Relaxed structures from a DFT study of SiF3 adsorbed on Ni/Si-terminated NiSi(010) (axes b < a < c)

They can include metastable forms and reference structures, such as a clean host or a free molecule. Learned potentials proposed many of the starting structures, and made any amorphous part.

A slab (F3Ni40Si41), relaxed in rev-vdW-DF2 with the first 32 atoms held:
84
Lattice="11.2008 0 0 -5.6004 10.3126 0 0 0 22.5" pbc="T T F"
Ni 1.742 0.04 6
Ni 7.342 0.04 6
Si -0.473 0.931 6
Si 5.128 0.931 6
Ni 1.058 2.618 6
Ni 6.659 2.618 6
Si 3.273 3.509 6
Si 8.873 3.509 6
Ni 1.742 5.196 6
Ni 7.343 5.196 6
Si -0.473 6.087 6
Si 5.128 6.087 6
Ni 1.058 7.774 6
Ni 6.659 7.774 6
Si -2.328 8.666 6
Si 3.273 8.666 6
Si 2.328 1.647 7.682
Si 7.928 1.647 7.682
Ni -1.058 2.538 7.682
Ni 4.542 2.538 7.682
Si 0.473 4.225 7.682
Si 6.073 4.225 7.682
Ni -1.742 5.117 7.682
Ni 3.858 5.117 7.682
Si -3.273 6.803 7.682
Si 2.328 6.803 7.682
Ni -1.058 7.695 7.682
Ni 4.542 7.695 7.682
Si 0.473 9.382 7.682
Si 6.073 9.382 7.682
Ni -1.742 10.273 7.682
Ni 3.858 10.273 7.682
Ni 1.76 0.044 9.342
Ni 7.343 0.051 9.344
Si -0.451 0.94 9.338
Si 5.137 0.935 9.343
Si 3.256 3.515 9.348
Si 5.158 6.095 9.336
Si 3.262 8.681 9.334
Ni 1.055 2.635 9.365
Ni 6.657 2.63 9.352
Si 8.869 3.522 9.356
Ni 1.727 5.207 9.393
Ni 7.355 5.208 9.364
Si -0.483 6.102 9.36
Ni 1.048 7.785 9.361
Ni 6.673 7.788 9.356
Si -2.316 8.653 9.373
Si 2.337 1.628 11.034
Si 7.925 1.621 11.028
Ni -1.081 2.533 11.025
Ni 4.524 2.53 11.012
Si 6.053 4.217 11.034
Ni 3.886 5.128 10.992
Si 2.378 6.836 11.012
Ni 4.548 7.718 10.982
Si 0.459 9.373 11.033
Si 6.08 9.396 11.023
Ni -1.727 10.272 11.02
Ni 3.887 10.283 10.999
Si 0.423 4.231 11.066
Ni -1.734 5.129 11.056
Si -3.277 6.803 11.069
Ni -1.084 7.686 11.105
Ni 1.778 5.254 12.495
Ni 1.728 0.082 12.594
Ni 7.349 0.051 12.57
Ni 1.062 2.648 12.559
Ni 6.629 2.624 12.562
Si 3.189 3.496 12.631
Si 8.731 3.469 12.604
Ni 7.298 5.223 12.583
Si 5.181 6.093 12.643
Ni 1.127 7.832 12.558
Ni 6.635 7.839 12.582
Si -0.407 0.91 12.667
Si 5.198 0.879 12.674
Si -0.368 6.099 12.724
Si -2.417 8.674 12.697
Si 3.265 8.661 12.679
Si -1.119 5.777 14.917
F -2.687 6.019 15.165
F -0.811 4.298 15.447
F -0.365 6.778 15.907

A slab (F3Ni40Si41), relaxed in rev-vdW-DF2 with the first 32 atoms held:
84
Lattice="11.2008 0 0 -5.6004 10.3126 0 0 0 22.5" pbc="T T F"
Ni 1.742 0.04 6
Ni 7.342 0.04 6
Si -0.473 0.931 6
Si 5.128 0.931 6
Ni 1.058 2.618 6
Ni 6.659 2.618 6
Si 3.273 3.509 6
Si 8.873 3.509 6
Ni 1.742 5.196 6
Ni 7.343 5.196 6
Si -0.473 6.087 6
Si 5.128 6.087 6
Ni 1.058 7.774 6
Ni 6.659 7.774 6
Si -2.328 8.666 6
Si 3.273 8.666 6
Si 2.328 1.647 7.682
Si 7.928 1.647 7.682
Ni -1.058 2.538 7.682
Ni 4.542 2.538 7.682
Si 0.473 4.225 7.682
Si 6.073 4.225 7.682
Ni -1.742 5.117 7.682
Ni 3.858 5.117 7.682
Si -3.273 6.803 7.682
Si 2.328 6.803 7.682
Ni -1.058 7.695 7.682
Ni 4.542 7.695 7.682
Si 0.473 9.382 7.682
Si 6.073 9.382 7.682
Ni -1.742 10.273 7.682
Ni 3.858 10.273 7.682
Si 5.142 0.947 9.334
Ni 1.044 2.626 9.344
Ni 6.661 2.633 9.342
Si 3.254 3.517 9.338
Si 8.867 3.513 9.345
Si -0.452 6.094 9.348
Si -2.354 8.672 9.338
Ni 1.731 0.049 9.357
Ni 7.356 0.046 9.361
Si -0.48 0.92 9.371
Ni 1.748 5.21 9.365
Ni 7.348 5.205 9.351
Si 5.135 6.102 9.355
Ni 1.076 7.789 9.392
Ni 6.65 7.789 9.365
Si 3.286 8.677 9.361
Si 7.941 1.641 11.031
Si 2.319 1.662 11.026
Ni -1.072 2.535 11.023
Ni 4.514 2.547 10.999
Si 0.464 4.205 11.033
Si 6.075 4.2 11.025
Ni -1.722 5.111 11.011
Ni 3.881 5.114 11.023
Si -3.253 6.794 11.035
Ni -1.084 7.703 10.995
Si 0.422 9.413 11.011
Ni -1.748 10.299 10.985
Si 2.375 6.811 11.07
Ni 4.534 7.703 11.059
Si 6.075 9.378 11.066
Ni 3.884 10.268 11.101
Ni 1.024 7.838 12.502
Ni 1.762 0.099 12.581
Ni 7.273 0.099 12.553
Ni 6.651 2.633 12.567
Ni 1.071 2.662 12.595
Ni 1.737 5.224 12.561
Ni 7.372 5.199 12.562
Si 5.266 6.045 12.605
Si -0.389 6.077 12.626
Ni 6.701 7.8 12.582
Si -2.384 8.666 12.647
Si -0.386 0.941 12.691
Si 5.137 0.93 12.677
Si 3.206 3.485 12.671
Si 8.801 3.453 12.682
Si 3.17 8.684 12.729
Si 3.928 8.371 14.921
F 5.502 8.578 15.161
F 3.591 6.904 15.465
F 3.201 9.396 15.908

A slab (F3Ni40Si41), relaxed in rev-vdW-DF2 with the first 32 atoms held:
84
Lattice="11.2008 0 0 -5.6004 10.3126 0 0 0 22.5" pbc="T T F"
Ni 1.742 0.04 6
Ni 7.342 0.04 6
Si -0.473 0.931 6
Si 5.128 0.931 6
Ni 1.058 2.618 6
Ni 6.659 2.618 6
Si 3.273 3.509 6
Si 8.873 3.509 6
Ni 1.742 5.196 6
Ni 7.343 5.196 6
Si -0.473 6.087 6
Si 5.128 6.087 6
Ni 1.058 7.774 6
Ni 6.659 7.774 6
Si -2.328 8.666 6
Si 3.273 8.666 6
Si 2.328 1.647 7.682
Si 7.928 1.647 7.682
Ni -1.058 2.538 7.682
Ni 4.542 2.538 7.682
Si 0.473 4.225 7.682
Si 6.073 4.225 7.682
Ni -1.742 5.117 7.682
Ni 3.858 5.117 7.682
Si -3.273 6.803 7.682
Si 2.328 6.803 7.682
Ni -1.058 7.695 7.682
Ni 4.542 7.695 7.682
Si 0.473 9.382 7.682
Si 6.073 9.382 7.682
Ni -1.742 10.273 7.682
Ni 3.858 10.273 7.682
Si 5.121 0.944 9.348
Ni 6.652 2.626 9.334
Si 3.262 3.515 9.345
Si 8.854 3.528 9.33
Ni 1.757 5.206 9.348
Si -0.452 6.095 9.344
Ni 6.647 7.787 9.344
Si -2.353 8.676 9.341
Ni 1.735 0.049 9.368
Ni 7.347 0.045 9.373
Si -0.465 0.912 9.364
Ni 1.053 2.627 9.352
Ni 7.34 5.216 9.369
Si 5.131 6.095 9.351
Ni 1.075 7.79 9.397
Si 3.28 8.68 9.355
Si 7.953 1.653 11.018
Ni 4.506 2.545 11.023
Ni -1.063 2.557 10.969
Si 0.47 4.234 11.025
Si 6.085 4.172 11.021
Ni -1.716 5.129 11.013
Ni 3.889 5.112 11.045
Ni -1.081 7.701 10.992
Ni 4.527 7.691 11.048
Si 0.408 9.419 11.019
Ni -1.762 10.298 11.026
Si 2.305 1.649 11.058
Si -3.271 6.827 11.056
Si 2.354 6.767 11.056
Si 6.087 9.336 11.072
Ni 3.894 10.27 11.097
Ni 7.287 0.109 12.543
Ni 7.398 5.181 12.53
Ni 1.021 7.822 12.499
Ni 1.719 0.066 12.609
Si -0.405 1.003 12.645
Ni 6.686 2.634 12.575
Ni 1.055 2.69 12.593
Ni 1.727 5.226 12.595
Si 5.318 6.025 12.579
Si -2.381 8.655 12.642
Si 3.112 8.687 12.621
Si 5.162 0.943 12.693
Si 8.845 3.443 12.676
Si 3.198 3.49 12.691
Si -0.405 6.07 12.656
Ni 6.686 7.806 12.758
F 3.916 8.524 14.296
Si 5.686 8.255 14.663
F 5.882 9.592 15.532
F 5.451 7.138 15.792

A slab (F3Ni40Si41), relaxed in rev-vdW-DF2 with the first 32 atoms held:
84
Lattice="11.2008 0 0 -5.6004 10.3126 0 0 0 22.5" pbc="T T F"
Ni 1.742 0.04 6
Ni 7.342 0.04 6
Si -0.473 0.931 6
Si 5.128 0.931 6
Ni 1.058 2.618 6
Ni 6.659 2.618 6
Si 3.273 3.509 6
Si 8.873 3.509 6
Ni 1.742 5.196 6
Ni 7.343 5.196 6
Si -0.473 6.087 6
Si 5.128 6.087 6
Ni 1.058 7.774 6
Ni 6.659 7.774 6
Si -2.328 8.666 6
Si 3.273 8.666 6
Si 2.328 1.647 7.682
Si 7.928 1.647 7.682
Ni -1.058 2.538 7.682
Ni 4.542 2.538 7.682
Si 0.473 4.225 7.682
Si 6.073 4.225 7.682
Ni -1.742 5.117 7.682
Ni 3.858 5.117 7.682
Si -3.273 6.803 7.682
Si 2.328 6.803 7.682
Ni -1.058 7.695 7.682
Ni 4.542 7.695 7.682
Si 0.473 9.382 7.682
Si 6.073 9.382 7.682
Ni -1.742 10.273 7.682
Ni 3.858 10.273 7.682
Ni 7.358 0.048 9.345
Si 5.158 0.941 9.339
Si 3.281 3.521 9.347
Ni 1.752 5.2 9.335
Si -0.45 6.106 9.327
Si 5.141 6.096 9.345
Ni 6.647 7.788 9.348
Si -2.347 8.671 9.343
Ni 1.726 0.052 9.397
Si -0.478 0.948 9.355
Ni 1.056 2.628 9.372
Ni 6.67 2.629 9.367
Si 8.87 3.489 9.365
Ni 7.35 5.201 9.35
Ni 1.065 7.798 9.369
Si 3.274 8.671 9.354
Si 2.389 1.684 11.02
Ni 4.562 2.56 11.023
Si 0.445 4.23 11.018
Ni -1.735 5.138 10.962
Ni 3.896 5.126 11.023
Si 2.312 6.747 11.025
Si -3.268 6.812 11.024
Ni -1.083 7.701 11.008
Ni -1.72 10.281 10.988
Ni 3.875 10.271 11.05
Si 7.916 1.604 11.074
Ni -1.092 2.531 11.099
Si 6.096 4.226 11.054
Ni 4.51 7.688 11.052
Si 6.048 9.342 11.054
Si 0.467 9.402 11.054
Ni 1.783 0.082 12.497
Ni 1.113 2.689 12.549
Ni 0.995 7.757 12.533
Si -0.306 0.949 12.615
Si 5.176 0.923 12.636
Ni 6.68 2.647 12.608
Si 8.81 3.582 12.649
Ni 1.71 5.207 12.576
Ni 7.346 5.264 12.591
Ni 6.676 7.804 12.594
Si 3.072 8.604 12.576
Si 3.24 3.522 12.691
Si -0.454 6.019 12.681
Si 5.205 6.069 12.685
Si -2.39 8.641 12.66
Ni 7.307 0.071 12.754
F 10.091 0.781 14.283
Si 8.314 0.533 14.653
F 8.134 1.877 15.514
F 2.938 9.732 15.787

A slab (F3Ni40Si41), relaxed in rev-vdW-DF2 with the first 32 atoms held:
84
Lattice="11.2008 0 0 -5.6004 10.3126 0 0 0 22.5" pbc="T T F"
Ni 1.742 0.04 6
Ni 7.342 0.04 6
Si -0.473 0.931 6
Si 5.128 0.931 6
Ni 1.058 2.618 6
Ni 6.659 2.618 6
Si 3.273 3.509 6
Si 8.873 3.509 6
Ni 1.742 5.196 6
Ni 7.343 5.196 6
Si -0.473 6.087 6
Si 5.128 6.087 6
Ni 1.058 7.774 6
Ni 6.659 7.774 6
Si -2.328 8.666 6
Si 3.273 8.666 6
Si 2.328 1.647 7.682
Si 7.928 1.647 7.682
Ni -1.058 2.538 7.682
Ni 4.542 2.538 7.682
Si 0.473 4.225 7.682
Si 6.073 4.225 7.682
Ni -1.742 5.117 7.682
Ni 3.858 5.117 7.682
Si -3.273 6.803 7.682
Si 2.328 6.803 7.682
Ni -1.058 7.695 7.682
Ni 4.542 7.695 7.682
Si 0.473 9.382 7.682
Si 6.073 9.382 7.682
Ni -1.742 10.273 7.682
Ni 3.858 10.273 7.682
Si 5.158 0.939 9.336
Si 3.261 3.524 9.334
Ni 1.742 5.207 9.344
Ni 7.361 5.2 9.343
Si -0.463 6.092 9.343
Si 5.149 6.097 9.338
Si -2.345 8.671 9.348
Ni 1.727 0.051 9.393
Ni 7.355 0.051 9.364
Si -0.483 0.946 9.36
Ni 1.048 2.629 9.361
Ni 6.673 2.632 9.356
Si 8.885 3.497 9.373
Ni 1.057 7.786 9.352
Ni 6.655 7.791 9.365
Si 3.269 8.678 9.356
Si 2.378 1.679 11.012
Ni 4.548 2.562 10.982
Si 0.459 4.217 11.032
Si 6.08 4.24 11.023
Ni -1.727 5.116 11.02
Ni 3.886 5.127 10.999
Si -3.263 6.784 11.034
Si 2.324 6.777 11.028
Ni -1.076 7.687 11.011
Ni 4.519 7.689 11.025
Si 0.452 9.374 11.034
Ni -1.714 10.285 10.992
Si 7.924 1.647 11.068
Ni -1.084 2.53 11.106
Si 6.024 9.387 11.066
Ni 3.866 10.286 11.057
Ni 1.778 0.098 12.496
Ni 7.298 0.067 12.583
Si 5.18 0.937 12.642
Ni 1.126 2.675 12.557
Ni 6.635 2.683 12.582
Ni 1.749 5.208 12.57
Ni 7.328 5.239 12.593
Ni 1.028 7.78 12.562
Ni 6.663 7.804 12.559
Si 3.131 8.627 12.605
Si -2.411 8.652 12.631
Si -0.368 0.943 12.724
Si 3.264 3.504 12.679
Si 8.784 3.518 12.697
Si -0.402 6.036 12.674
Si 5.193 6.067 12.667
Si 10.085 0.625 14.92
F 8.52 0.875 15.174
F 4.787 9.459 15.452
F -0.351 1.623 15.905
